Relaxed structures from a DFT study of the Σ29 (730)[001] symmetric tilt grain boundary in bcc W

They can include metastable forms and reference structures, such as a clean host or a free molecule. Learned potentials proposed many of the starting structures, and made any amorphous part.

One form of the boundary (W62), relaxed in r2SCAN:
62
Lattice="3.169 0 0 1.5845 12.0671 0 0 0 26.5219" pbc="T T T"
W 3.402 9.585 0.045
W 1.82 4.607 0.466
W 1.824 11.676 0.885
W 3.401 6.675 1.293
W 1.823 1.7 1.711
W 1.821 8.742 2.115
W 3.409 3.78 2.569
W 3.404 10.841 2.933
W 1.824 5.83 3.399
W 0.231 0.876 3.779
W 3.413 7.902 4.195
W 1.81 2.946 4.655
W 1.827 9.994 4.967
W 3.415 5.009 5.533
W 1.82 0.06 5.799
W 1.89 7.079 6.315
W 3.352 2.12 6.769
W 3.386 9.198 7.018
W 1.735 4.108 7.679
W 1.89 11.265 7.736
W 1.471 7.804 8.837
W 1.611 1.205 8.922
W 3.015 5.722 9.504
W 4.363 10.879 10.099
W 1.349 3.686 10.36
W 2.932 8.72 10.816
W 2.959 1.666 11.246
W 1.365 6.601 11.635
W 2.902 11.656 12.079
W 2.945 4.56 12.469
W 1.342 9.523 12.91
W 1.351 2.482 13.306
W 2.934 7.46 13.727
W 2.929 0.391 14.146
W 1.353 5.392 14.554
W 2.931 10.367 14.972
W 2.933 3.325 15.376
W 1.344 8.287 15.83
W 1.349 1.226 16.194
W 2.929 6.238 16.66
W 4.522 11.191 17.04
W 1.341 4.165 17.456
W 2.944 9.122 17.916
W 2.927 2.074 18.228
W 1.338 7.058 18.794
W 2.934 12.007 19.06
W 2.864 4.988 19.576
W 1.401 9.947 20.03
W 1.368 2.869 20.279
W 3.019 7.959 20.94
W 2.864 0.802 20.997
W 3.282 4.263 22.098
W 3.142 10.862 22.183
W 1.739 6.345 22.765
W 0.39 1.188 23.36
W 3.404 8.381 23.621
W 1.822 3.347 24.077
W 1.794 10.401 24.507
W 3.388 5.466 24.896
W 1.852 0.411 25.34
W 1.808 7.507 25.73
W 3.411 2.544 26.171

One form of the boundary (W66), relaxed in r2SCAN:
66
Lattice="3.169 0 0 1.5845 12.0671 0 0 0 28.1827" pbc="T T T"
W 1.024 3.989 0.399
W 4.209 11.04 0.715
W 2.629 6.047 1.281
W 1.032 1.106 1.545
W 1.111 8.121 2.063
W 2.561 3.16 2.516
W 2.604 10.245 2.76
W 0.938 5.145 3.427
W 2.689 0.241 3.485
W 3.833 8.833 4.579
W 0.818 2.252 4.669
W 2.214 6.757 5.254
W 3.56 11.919 5.838
W 3.72 4.722 6.114
W 2.131 9.757 6.556
W 2.161 2.703 6.992
W 3.737 7.638 7.38
W 0.518 0.629 7.825
W 2.149 5.592 8.218
W 3.713 10.565 8.644
W 0.55 3.519 9.063
W 2.137 8.493 9.462
W 2.134 1.436 9.894
W 3.724 6.42 10.306
W 2.128 11.413 10.706
W 2.134 4.355 11.14
W 3.719 9.318 11.545
W 0.544 2.283 11.96
W 2.137 7.25 12.403
W 2.134 0.177 12.769
W 3.713 5.197 13.242
W 2.145 10.15 13.613
W 2.126 3.124 14.034
W 3.73 8.078 14.491
W 0.544 1.027 14.806
W 2.124 6.02 15.373
W 3.722 10.962 15.636
W 3.642 3.946 16.155
W 2.193 8.907 16.607
W 2.15 1.822 16.851
W 3.816 6.922 17.519
W 2.065 11.827 17.576
W 0.92 3.234 18.67
W 3.936 9.815 18.761
W 2.539 5.31 19.345
W 1.193 0.149 19.929
W 1.033 7.345 20.205
W 2.622 2.31 20.647
W 2.593 9.364 21.083
W 1.017 4.429 21.471
W 4.236 11.438 21.916
W 2.604 6.475 22.31
W 1.041 1.502 22.735
W 4.204 8.548 23.154
W 2.617 3.574 23.554
W 2.619 10.631 23.985
W 1.029 5.647 24.398
W 2.626 0.654 24.798
W 2.619 7.712 25.231
W 1.034 2.749 25.636
W 4.21 9.785 26.052
W 2.617 4.817 26.494
W 2.619 11.891 26.861
W 1.04 6.871 27.333
W 2.609 1.917 27.704
W 2.627 8.944 28.126

One form of the boundary (W62), relaxed in r2SCAN:
62
Lattice="3.169 0 0 1.5845 12.0671 0 0 0 26.4432" pbc="T T T"
W 2.785 9.885 0.037
W 1.184 4.892 0.498
W 4.361 11.964 0.868
W 2.773 6.98 1.325
W 1.19 1.968 1.708
W 1.188 9.05 2.136
W 2.771 4.065 2.565
W 2.773 11.121 2.948
W 1.185 6.137 3.405
W 2.777 1.142 3.775
W 2.76 8.216 4.235
W 1.207 3.223 4.614
W 4.353 10.294 5.036
W 2.782 5.308 5.499
W 1.187 0.311 5.823
W 1.094 7.388 6.315
W 2.813 2.394 6.688
W 2.819 9.496 7.155
W 1.395 4.394 7.577
W 4.301 11.597 7.894
W 1.19 1.532 8.704
W 1.982 7.566 8.79
W 3.509 5.563 9.601
W 2.187 10.428 9.917
W 2.027 3.462 10.339
W 3.606 8.428 10.806
W 0.302 1.354 11.179
W 1.979 6.344 11.671
W 3.574 11.342 11.995
W 3.561 4.26 12.458
W 2 9.257 12.88
W 1.968 2.182 13.259
W 3.57 7.176 13.72
W 0.393 0.103 14.09
W 1.981 5.087 14.546
W 3.563 10.099 14.93
W 0.396 3.017 15.358
W 1.982 8.002 15.786
W 1.98 0.946 16.17
W 3.569 5.93 16.626
W 1.976 10.925 16.996
W 1.993 3.851 17.457
W 3.546 8.844 17.835
W 0.4 1.773 18.258
W 1.972 6.759 18.721
W 3.567 11.756 19.045
W 3.66 4.68 19.537
W 1.94 9.673 19.91
W 1.934 2.571 20.377
W 3.358 7.673 20.799
W 0.452 0.471 21.115
W 3.564 10.535 21.926
W 2.771 4.501 22.012
W 1.245 6.504 22.822
W 2.566 1.639 23.139
W 2.727 8.605 23.561
W 1.148 3.639 24.028
W 4.452 10.713 24.401
W 2.775 5.723 24.893
W 1.179 0.726 25.216
W 1.193 7.807 25.68
W 2.754 2.81 26.102

One form of the boundary (W122), relaxed in r2SCAN:
122
Lattice="6.338 0 0 -1.5845 12.0671 0 0 0 26.1279" pbc="T T T"
W 1.924 4.548 0.106
W 5.096 4.543 0.097
W -1.255 11.605 0.51
W 1.919 11.608 0.517
W 0.342 6.615 0.911
W 3.511 6.617 0.932
W 1.922 1.628 1.35
W 5.085 1.633 1.345
W 1.919 8.679 1.74
W 5.092 8.677 1.742
W 0.341 3.717 2.2
W 3.51 3.713 2.189
W 0.329 10.77 2.569
W 3.501 10.774 2.56
W 1.93 5.776 3.028
W 5.103 5.771 3.025
W 0.332 0.798 3.414
W 3.492 0.808 3.416
W 0.347 7.845 3.809
W 3.525 7.85 3.84
W 1.913 2.883 4.265
W 5.084 2.873 4.264
W 1.918 9.949 4.602
W 5.034 9.927 4.602
W 3.517 4.941 5.156
W 0.364 4.964 5.151
W 3.476 12.037 5.444
W 0.392 12.041 5.459
W 5.158 6.94 5.988
W 2.104 7.102 5.951
W 0.282 2.019 6.334
W 3.443 2.038 6.379
W 0.24 9.151 6.511
W 5.084 4.018 7.197
W 1.856 4.065 7.203
W 2.742 10.021 7.322
W -1.18 11.193 7.293
W 4.387 8.047 8.201
W 4.651 0.845 8.423
W 1.294 7.84 8.359
W 1.557 1.14 8.521
W 2.913 5.839 8.936
W -0.31 5.826 8.96
W 1.221 10.898 9.325
W 4.355 10.894 9.62
W 1.178 3.772 9.787
W 4.348 3.756 9.766
W -0.345 8.806 10.256
W 2.821 8.775 10.302
W 6.006 1.716 10.637
W 2.868 1.711 10.689
W 1.241 6.661 11.096
W 4.418 6.686 11.058
W -0.31 11.722 11.518
W 2.814 11.7 11.522
W -0.342 4.611 11.888
W 2.833 4.615 11.883
W 1.242 9.605 12.335
W 4.419 9.595 12.366
W 4.418 2.535 12.733
W 1.243 2.552 12.73
W -0.342 7.524 13.161
W 2.829 7.52 13.17
W 2.834 0.459 13.581
W 6.009 0.462 13.574
W 1.242 5.45 13.996
W 4.412 5.452 13.974
W -0.332 10.435 14.409
W 2.831 10.439 14.414
W -0.338 3.39 14.806
W 2.835 3.388 14.804
W 1.243 8.354 15.253
W 4.412 8.35 15.264
W 1.252 1.293 15.624
W 4.424 1.297 15.633
W -0.35 6.296 16.089
W 2.823 6.291 16.092
W 1.262 11.259 16.48
W 4.422 11.269 16.478
W 1.228 4.217 16.903
W 4.407 4.222 16.873
W -0.331 9.194 17.328
W 2.84 9.184 17.329
W -0.28 2.14 17.666
W 2.835 2.118 17.666
W 1.237 7.126 18.22
W 4.389 7.103 18.215
W 1.278 0.03 18.508
W 4.361 0.026 18.522
W 2.65 4.966 19.015
W -0.405 5.127 19.052
W 1.31 10.029 19.443
W 4.472 10.048 19.398
W 4.514 2.917 19.575
W -0.33 8.049 20.261
W 2.897 8.002 20.267
W 5.933 0.874 20.357
W 2.011 2.046 20.386
W 0.366 4.02 21.265
W 3.459 4.227 21.423
W 0.103 11.222 21.487
W 3.197 10.927 21.585
W 1.84 6.228 22
W 5.064 6.242 22.024
W 3.533 1.169 22.389
W 0.399 1.173 22.684
W 0.406 8.311 22.83
W 3.575 8.295 22.851
W 5.098 3.261 23.32
W 1.932 3.292 23.366
W -1.253 10.351 23.701
W 1.886 10.356 23.753
W 0.336 5.382 24.122
W 3.512 5.406 24.16
W 5.064 0.346 24.582
W 1.94 0.367 24.586
W 1.921 7.452 24.947
W 5.095 7.456 24.952
W 0.335 2.472 25.43
W 3.512 2.462 25.399
W 0.336 9.533 25.797
W 3.51 9.515 25.794

One form of the boundary (W62), relaxed in r2SCAN:
62
Lattice="3.169 0 0 1.5845 12.0671 0 0 0 26.5106" pbc="T T T"
W 2.745 4.979 0.001
W 1.144 0 0.44
W 1.161 7.088 0.88
W 2.731 2.051 1.233
W 2.743 9.174 1.741
W 1.153 4.149 2.033
W 4.302 11.228 2.589
W 2.753 6.254 2.907
W 1.13 1.193 3.335
W 1.173 8.348 3.82
W 2.718 3.343 4.052
W 2.759 10.395 4.736
W 1.223 5.425 4.925
W 2.639 0.338 5.596
W 2.72 7.504 5.845
W 1.011 2.48 5.98
W 3.169 4.681 7.068
W 1.584 9.617 7.068
W 2.158 2.48 8.156
W 3.618 7.504 8.291
W 0.53 0.338 8.54
W 1.946 5.425 9.211
W 3.579 10.395 9.4
W 0.451 3.343 10.084
W 1.996 8.348 10.316
W 2.039 1.193 10.801
W 3.585 6.254 11.229
W 2.036 11.228 11.547
W 2.015 4.149 12.103
W 3.595 9.174 12.395
W 0.438 2.051 12.903
W 2.008 7.088 13.256
W 2.025 0 13.696
W 3.593 4.979 14.135
W 2.023 10.016 14.489
W 2.011 2.894 14.996
W 3.6 7.919 15.289
W 0.451 0.839 15.844
W 2 5.814 16.162
W 3.624 10.874 16.59
W 3.58 3.719 17.075
W 2.035 8.724 17.307
W 1.994 1.672 17.991
W 3.531 6.642 18.18
W 2.114 11.729 18.852
W 2.034 4.564 19.1
W 3.742 9.587 19.235
W 3.169 2.451 20.323
W 1.584 7.386 20.323
W 2.596 9.587 21.411
W 1.135 4.564 21.547
W 4.224 11.729 21.795
W 2.807 6.642 22.466
W 1.175 1.672 22.655
W 4.303 8.724 23.339
W 2.758 3.719 23.572
W 2.714 10.874 24.057
W 1.169 5.814 24.485
W 2.718 0.839 24.802
W 2.738 7.919 25.358
W 1.158 2.894 25.65
W 4.315 10.016 26.158

The cleaved cell (W62), relaxed in r2SCAN:
62
Lattice="3.169 0 0 1.5845 12.0671 0 0 0 39.4432" pbc="T T F"
W 3.573 5.437 7.078
W 1.984 10.434 7.461
W 1.988 3.495 7.769
W 3.565 8.502 8.133
W 0.403 1.397 8.546
W 1.986 6.365 8.931
W 3.569 11.371 9.327
W 3.573 4.272 9.823
W 1.985 9.258 10.204
W 1.986 2.189 10.601
W 3.57 7.179 11.037
W 0.401 0.111 11.44
W 1.988 5.108 11.886
W 3.564 10.108 12.261
W 0.403 3.037 12.704
W 1.981 8.023 13.115
W 1.986 0.966 13.511
W 3.575 5.952 13.957
W 1.98 10.939 14.334
W 1.996 3.875 14.797
W 3.549 8.865 15.166
W 0.406 1.796 15.598
W 1.976 6.783 16.054
W 3.569 11.777 16.38
W 3.664 4.707 16.872
W 1.944 9.695 17.244
W 1.931 2.592 17.716
W 3.362 7.698 18.134
W 0.452 0.489 18.456
W 2.763 4.526 19.344
W 3.567 10.553 19.26
W 1.233 6.527 20.159
W 2.55 1.675 20.468
W 2.712 8.631 20.894
W 1.137 3.666 21.365
W 4.444 10.745 21.736
W 2.76 5.747 22.227
W 1.17 0.754 22.557
W 1.18 7.835 23.013
W 2.738 2.836 23.439
W 2.772 9.914 23.816
W 1.169 4.915 24.277
W 4.346 11.995 24.651
W 2.759 7.001 25.091
W 1.169 1.993 25.497
W 4.345 9.086 25.912
W 2.75 4.081 26.339
W 2.759 11.148 26.735
W 1.174 6.164 27.174
W 2.757 1.16 27.565
W 2.757 8.231 27.99
W 1.172 3.231 28.415
W 4.345 10.307 28.834
W 2.755 5.314 29.236
W 1.173 0.321 29.622
W 1.175 7.425 30.105
W 2.756 2.421 30.517
W 2.757 9.511 30.891
W 1.171 4.564 31.307
W 4.344 11.612 31.67
W 2.756 6.501 31.977
W 1.174 1.485 32.366

The cleaved cell (W62), relaxed in r2SCAN:
62
Lattice="3.169 0 0 1.5845 12.0671 0 0 0 39.4432" pbc="T T F"
W 3.584 5.431 6.869
W 2.001 3.522 7.568
W 3.58 8.428 8.07
W 0.416 1.434 8.399
W 1.998 6.413 8.732
W 3.582 11.422 9.149
W 3.586 4.301 9.621
W 1.999 9.316 9.933
W 1.999 2.231 10.414
W 3.583 7.22 10.867
W 0.416 0.144 11.213
W 2.001 5.156 11.678
W 3.578 10.144 12.049
W 0.417 3.075 12.509
W 1.996 8.069 12.899
W 2.001 1 13.298
W 3.59 5.991 13.765
W 1.994 10.985 14.121
W 2.011 3.92 14.589
W 3.563 8.907 14.957
W 0.423 1.832 15.389
W 1.991 6.83 15.849
W 3.583 11.818 16.168
W 3.69 4.746 16.676
W 1.96 9.743 17.034
W 1.958 2.625 17.493
W 3.379 7.748 17.928
W 0.47 0.537 18.249
W 2.78 4.542 19.142
W 3.577 10.596 19.051
W 1.249 6.546 19.944
W 2.559 1.689 20.27
W 2.72 8.657 20.675
W 1.149 3.687 21.161
W 4.452 10.77 21.532
W 2.774 5.772 22.016
W 1.181 0.777 22.353
W 1.192 7.858 22.796
W 2.75 2.859 23.239
W 2.784 9.937 23.603
W 1.182 4.936 24.067
W 4.357 12.017 24.447
W 2.773 7.027 24.88
W 1.178 2.015 25.29
W 4.357 9.104 25.697
W 2.762 4.107 26.139
W 2.771 11.176 26.524
W 1.185 6.18 26.959
W 2.768 1.187 27.372
W 2.768 8.262 27.775
W 1.183 3.253 28.204
W 4.355 10.334 28.61
W 2.768 5.335 29.052
W 1.182 0.34 29.436
W 1.187 7.422 29.833
W 2.768 2.45 30.314
W 2.767 9.517 30.721
W 1.185 4.542 31.1
W 4.352 11.656 31.51
W 2.767 6.647 31.88
W 1.183 1.52 32.181
W 1.184 8.592 32.574
